Relaxed structures from a DFT study of H2O adsorbed on AlN(10-10), with one NH2 on each top Al and one H on each top N

They can include metastable forms and reference structures, such as a clean host or a free molecule. Learned potentials proposed many of the starting structures, and made any amorphous part.

A slab (Al48H38N60O), relaxed in r2SCAN+rVV10 with the first 72 atoms held:
147
Lattice="10.556 0 0 -4.6852 8.7729 0 0 0 31" pbc="T T F"
H 1.182 0.505 5
H 3.92 1.971 5
H 6.657 3.428 5
H -1.161 4.895 5
H 1.577 6.352 5
H 4.315 7.818 5
H 2.739 0.37 5.476
H 5.476 1.83 5.475
H 8.215 3.294 5.476
H 0.396 4.754 5.475
H 3.135 6.218 5.476
H 5.872 7.679 5.476
N 1.778 0.233 5.77
N 4.515 1.695 5.77
N 7.253 3.156 5.771
N -0.566 4.62 5.77
N 2.173 6.081 5.771
N 4.91 7.544 5.77
H 8.093 1.277 6.665
H 0.274 2.738 6.665
H 3.012 4.201 6.665
H 5.75 5.662 6.665
H -2.068 7.125 6.665
H 0.67 8.586 6.665
Al 1.391 0.721 7.49
Al 4.128 2.183 7.49
Al 6.866 3.645 7.49
Al -0.952 5.107 7.49
Al 1.786 6.569 7.49
Al 4.524 8.031 7.49
N 8.298 0.921 7.607
N 0.48 2.384 7.607
N 3.218 3.846 7.607
N 5.955 5.308 7.607
N -1.863 6.77 7.607
N 0.875 8.232 7.607
N 3.023 0.95 8.423
N 5.761 2.412 8.423
N -2.057 3.875 8.423
N 0.681 5.337 8.423
N 3.418 6.799 8.423
N -4.4 8.261 8.423
Al 6.633 0.752 8.457
Al 9.371 2.214 8.457
Al 1.553 3.676 8.457
Al 4.29 5.138 8.457
Al 7.028 6.6 8.457
Al -0.79 8.062 8.457
Al 0.003 0.001 10.213
N 6.924 0.212 10.232
Al 2.741 1.463 10.213
N -0.894 1.674 10.232
Al 5.479 2.925 10.213
N 1.843 3.136 10.232
Al -2.339 4.387 10.213
N 4.581 4.598 10.232
Al 0.398 5.849 10.213
N -3.237 6.06 10.232
Al 3.136 7.311 10.213
N -0.499 7.522 10.232
Al 5.278 0.001 11.131
N 1.648 0.213 11.116
Al 8.016 1.463 11.131
N 4.386 1.676 11.116
Al 0.198 2.925 11.131
N 7.124 3.138 11.116
Al 2.936 4.387 11.131
N -0.695 4.6 11.116
Al 5.673 5.849 11.131
N 2.043 6.062 11.116
Al -2.145 7.311 11.131
N 4.781 7.524 11.116
Al 1.369 0.732 12.905
N 8.295 0.944 12.919
Al 4.107 2.194 12.905
N 0.476 2.407 12.919
Al 6.845 3.657 12.906
N 3.215 3.869 12.918
Al -0.973 5.118 12.907
N 5.952 5.331 12.922
Al 1.764 6.58 12.906
N -1.866 6.792 12.921
Al 4.502 8.041 12.906
N 0.872 8.255 12.92
Al 6.65 0.732 13.822
N 3.016 0.941 13.801
Al -1.171 2.195 13.821
N 5.753 2.405 13.804
Al 1.569 3.658 13.819
N -2.067 3.87 13.806
Al 4.306 5.118 13.824
N 0.671 5.331 13.808
Al -3.51 6.579 13.826
N 3.409 6.79 13.805
Al -0.772 8.041 13.822
N -4.407 8.252 13.802
Al 10.536 0.024 15.573
N 6.929 0.218 15.611
Al 2.726 1.485 15.573
N -0.891 1.68 15.606
Al 5.463 2.944 15.579
N 1.857 3.143 15.601
Al 8.202 4.404 15.585
N 4.589 4.604 15.614
Al 0.382 5.87 15.586
N -3.227 6.067 15.623
Al 3.119 7.332 15.579
N -0.493 7.53 15.615
N 1.646 0.198 16.424
N 4.388 1.652 16.426
N 7.126 3.114 16.43
N -0.686 4.574 16.423
N 2.048 6.038 16.434
N 4.784 7.505 16.419
Al 0.225 2.905 16.534
Al 2.955 4.369 16.546
Al 5.685 5.842 16.543
Al -2.128 7.31 16.541
Al 0.614 8.767 16.544
Al 8.036 1.448 16.551
H 1.427 0.553 17.363
H 4.174 2.02 17.362
H 6.93 3.478 17.371
H -0.865 4.815 17.402
H 1.846 6.375 17.382
H 4.576 7.876 17.358
N 8.429 0.926 18.257
N 0.574 2.428 18.259
N 3.348 3.861 18.257
N 6.045 5.38 18.283
N -1.784 6.919 18.319
N 0.974 8.285 18.273
H -0.803 7.082 18.549
H 9.365 1.178 18.568
H 1.539 2.486 18.562
H 4.297 4.003 18.581
H 6.94 5.731 18.606
H 1.948 8.329 18.555
H 7.798 1.124 19.022
H 0.001 2.865 18.975
H 2.724 4.059 19.028
H 5.367 5.631 18.993
H -2.319 7.445 19.002
H 0.429 8.649 19.044
H -1.727 5.257 19.169
H 8.03 3.99 19.51
O -1.625 4.326 19.485

A slab (Al48H38N60O), relaxed in r2SCAN+rVV10 with the first 72 atoms held:
147
Lattice="10.556 0 0 -4.6852 8.7729 0 0 0 31" pbc="T T F"
H 1.182 0.505 5
H 3.92 1.971 5
H 6.657 3.428 5
H -1.161 4.895 5
H 1.577 6.352 5
H 4.315 7.818 5
H 2.739 0.37 5.476
H 5.476 1.83 5.475
H 8.215 3.294 5.476
H 0.396 4.754 5.475
H 3.135 6.218 5.476
H 5.872 7.679 5.476
N 1.778 0.233 5.77
N 4.515 1.695 5.77
N 7.253 3.156 5.771
N -0.566 4.62 5.77
N 2.173 6.081 5.771
N 4.91 7.544 5.77
H 8.093 1.277 6.665
H 0.274 2.738 6.665
H 3.012 4.201 6.665
H 5.75 5.662 6.665
H -2.068 7.125 6.665
H 0.67 8.586 6.665
Al 1.391 0.721 7.49
Al 4.128 2.183 7.49
Al 6.866 3.645 7.49
Al -0.952 5.107 7.49
Al 1.786 6.569 7.49
Al 4.524 8.031 7.49
N 8.298 0.921 7.607
N 0.48 2.384 7.607
N 3.218 3.846 7.607
N 5.955 5.308 7.607
N -1.863 6.77 7.607
N 0.875 8.232 7.607
N 3.023 0.95 8.423
N 5.761 2.412 8.423
N -2.057 3.875 8.423
N 0.681 5.337 8.423
N 3.418 6.799 8.423
N -4.4 8.261 8.423
Al 6.633 0.752 8.457
Al 9.371 2.214 8.457
Al 1.553 3.676 8.457
Al 4.29 5.138 8.457
Al 7.028 6.6 8.457
Al -0.79 8.062 8.457
Al 0.003 0.001 10.213
N 6.924 0.212 10.232
Al 2.741 1.463 10.213
N -0.894 1.674 10.232
Al 5.479 2.925 10.213
N 1.843 3.136 10.232
Al -2.339 4.387 10.213
N 4.581 4.598 10.232
Al 0.398 5.849 10.213
N -3.237 6.06 10.232
Al 3.136 7.311 10.213
N -0.499 7.522 10.232
Al 5.278 0.001 11.131
N 1.648 0.213 11.116
Al 8.016 1.463 11.131
N 4.386 1.676 11.116
Al 0.198 2.925 11.131
N 7.124 3.138 11.116
Al 2.936 4.387 11.131
N -0.695 4.6 11.116
Al 5.673 5.849 11.131
N 2.043 6.062 11.116
Al -2.145 7.311 11.131
N 4.781 7.524 11.116
Al 1.369 0.73 12.905
N 8.293 0.945 12.92
Al 4.108 2.194 12.905
N 0.476 2.405 12.918
Al 6.847 3.657 12.908
N 3.214 3.869 12.918
Al -0.974 5.119 12.907
N 5.954 5.33 12.919
Al 1.764 6.58 12.907
N -1.866 6.793 12.921
Al 4.502 8.043 12.904
N 0.872 8.254 12.921
Al 6.649 0.731 13.824
N 3.018 0.94 13.8
Al -1.171 2.196 13.82
N 5.754 2.403 13.803
Al 1.567 3.656 13.818
N -2.064 3.871 13.813
Al 4.308 5.119 13.818
N 0.67 5.33 13.809
Al -3.511 6.579 13.825
N 3.41 6.793 13.804
Al -0.773 8.039 13.825
N 6.146 8.252 13.802
Al 10.539 0.022 15.574
N 6.926 0.22 15.619
Al 2.723 1.484 15.571
N -0.894 1.68 15.606
Al 5.465 2.943 15.578
N 1.849 3.14 15.601
Al -2.357 4.413 15.593
N 4.593 4.601 15.602
Al 0.384 5.865 15.588
N -3.229 6.072 15.617
Al 3.12 7.335 15.578
N -0.493 7.522 15.62
N 1.644 0.203 16.412
N 4.387 1.652 16.428
N 7.124 3.118 16.431
N -0.688 4.576 16.449
N 2.058 6.035 16.414
N 4.784 7.505 16.43
Al 8.034 1.461 16.543
Al 0.222 2.898 16.542
Al 2.962 4.366 16.527
Al 5.689 5.831 16.547
Al 0.605 8.755 16.547
Al -2.134 7.32 16.552
H 1.435 0.571 17.35
H 4.167 1.999 17.37
H 6.911 3.499 17.365
H -0.811 4.869 17.422
H 1.903 6.315 17.384
H 4.584 7.832 17.381
N 0.601 2.357 18.25
N 8.378 0.999 18.284
N 3.283 3.885 18.26
N 6.061 5.311 18.26
N -1.915 7.017 18.323
N 0.973 8.326 18.312
H 1.544 2.603 18.543
H 9.356 1.034 18.556
H 4.239 3.942 18.591
H 6.96 5.674 18.578
H 1.898 8.643 18.601
H -1.127 6.58 18.781
H 7.858 1.446 19.029
H -0.016 2.652 18.997
H 2.683 4.306 18.961
H 5.391 5.485 18.998
H 0.885 6.754 18.982
H -2.445 7.535 19.01
H 0.295 8.693 18.971
O 0.774 5.791 19.274
H 0.832 5.802 20.232

A slab (Al48H36N60), relaxed in r2SCAN+rVV10 with the first 72 atoms held:
144
Lattice="10.556 0 0 -4.6852 8.7729 0 0 0 31" pbc="T T F"
H 1.182 0.505 5
H 3.92 1.971 5
H 6.657 3.428 5
H -1.161 4.895 5
H 1.577 6.352 5
H 4.315 7.818 5
H 2.739 0.37 5.476
H 5.476 1.83 5.475
H 8.215 3.294 5.476
H 0.396 4.754 5.475
H 3.135 6.218 5.476
H 5.872 7.679 5.476
N 1.778 0.233 5.77
N 4.515 1.695 5.77
N 7.253 3.156 5.771
N -0.566 4.62 5.77
N 2.173 6.081 5.771
N 4.91 7.544 5.77
H 8.093 1.277 6.665
H 0.274 2.738 6.665
H 3.012 4.201 6.665
H 5.75 5.662 6.665
H -2.068 7.125 6.665
H 0.67 8.586 6.665
Al 1.391 0.721 7.49
Al 4.128 2.183 7.49
Al 6.866 3.645 7.49
Al -0.952 5.107 7.49
Al 1.786 6.569 7.49
Al 4.524 8.031 7.49
N 8.298 0.921 7.607
N 0.48 2.384 7.607
N 3.218 3.846 7.607
N 5.955 5.308 7.607
N -1.863 6.77 7.607
N 0.875 8.232 7.607
N 3.023 0.95 8.423
N 5.761 2.412 8.423
N -2.057 3.875 8.423
N 0.681 5.337 8.423
N 3.418 6.799 8.423
N -4.4 8.261 8.423
Al 6.633 0.752 8.457
Al 9.371 2.214 8.457
Al 1.553 3.676 8.457
Al 4.29 5.138 8.457
Al 7.028 6.6 8.457
Al -0.79 8.062 8.457
Al 0.003 0.001 10.213
N 6.924 0.212 10.232
Al 2.741 1.463 10.213
N -0.894 1.674 10.232
Al 5.479 2.925 10.213
N 1.843 3.136 10.232
Al -2.339 4.387 10.213
N 4.581 4.598 10.232
Al 0.398 5.849 10.213
N -3.237 6.06 10.232
Al 3.136 7.311 10.213
N -0.499 7.522 10.232
Al 5.278 0.001 11.131
N 1.648 0.213 11.116
Al 8.016 1.463 11.131
N 4.386 1.676 11.116
Al 0.198 2.925 11.131
N 7.124 3.138 11.116
Al 2.936 4.387 11.131
N -0.695 4.6 11.116
Al 5.673 5.849 11.131
N 2.043 6.062 11.116
Al -2.145 7.311 11.131
N 4.781 7.524 11.116
Al 1.371 0.732 12.905
N 8.292 0.943 12.92
Al 4.109 2.195 12.906
N 0.474 2.405 12.92
Al 6.846 3.657 12.906
N 3.212 3.867 12.92
Al -0.972 5.119 12.906
N 5.949 5.329 12.92
Al 1.766 6.581 12.906
N -1.869 6.791 12.92
Al 4.504 8.043 12.906
N 0.869 8.254 12.92
Al 6.646 0.73 13.822
N 3.018 0.944 13.805
Al 9.384 2.192 13.822
N 5.755 2.406 13.805
Al 1.565 3.654 13.822
N -2.063 3.869 13.804
Al 4.303 5.116 13.822
N 0.675 5.331 13.805
Al 7.041 6.578 13.822
N 3.413 6.793 13.804
Al -0.777 8.04 13.823
N -4.405 8.255 13.804
Al -0.008 0.024 15.579
N 6.915 0.21 15.612
Al 2.73 1.486 15.579
N 9.653 1.672 15.612
Al 5.468 2.948 15.579
N 1.834 3.134 15.612
Al -2.351 4.411 15.579
N 4.572 4.596 15.612
Al 0.387 5.873 15.58
N 7.31 6.059 15.612
Al 3.125 7.335 15.579
N -0.508 7.521 15.612
N 1.662 0.197 16.428
N 4.4 1.659 16.428
N 7.138 3.121 16.428
N -0.68 4.583 16.428
N 2.058 6.045 16.428
N 4.795 7.508 16.428
Al 8.014 1.44 16.545
Al 0.195 2.902 16.545
Al 2.934 4.364 16.544
Al 5.671 5.827 16.544
Al -2.147 7.288 16.545
Al 0.59 8.751 16.544
H 1.482 0.566 17.371
H 4.219 2.029 17.37
H 6.957 3.491 17.37
H -0.861 4.952 17.37
H 1.879 6.415 17.371
H 4.612 7.879 17.37
N 8.205 0.845 18.264
N 0.385 2.309 18.265
N 3.124 3.769 18.264
N 5.862 5.233 18.264
N -1.956 6.693 18.264
N 0.779 8.159 18.264
H 7.55 0.128 18.559
H -0.261 1.584 18.559
H 2.472 3.048 18.557
H 5.213 4.511 18.559
H -2.605 5.97 18.558
H 0.132 7.433 18.555
H 5.564 0.032 19.035
H 8.312 1.492 19.033
H 0.486 2.955 19.037
H 3.228 4.416 19.034
H 5.967 5.881 19.033
H -1.852 7.34 19.035
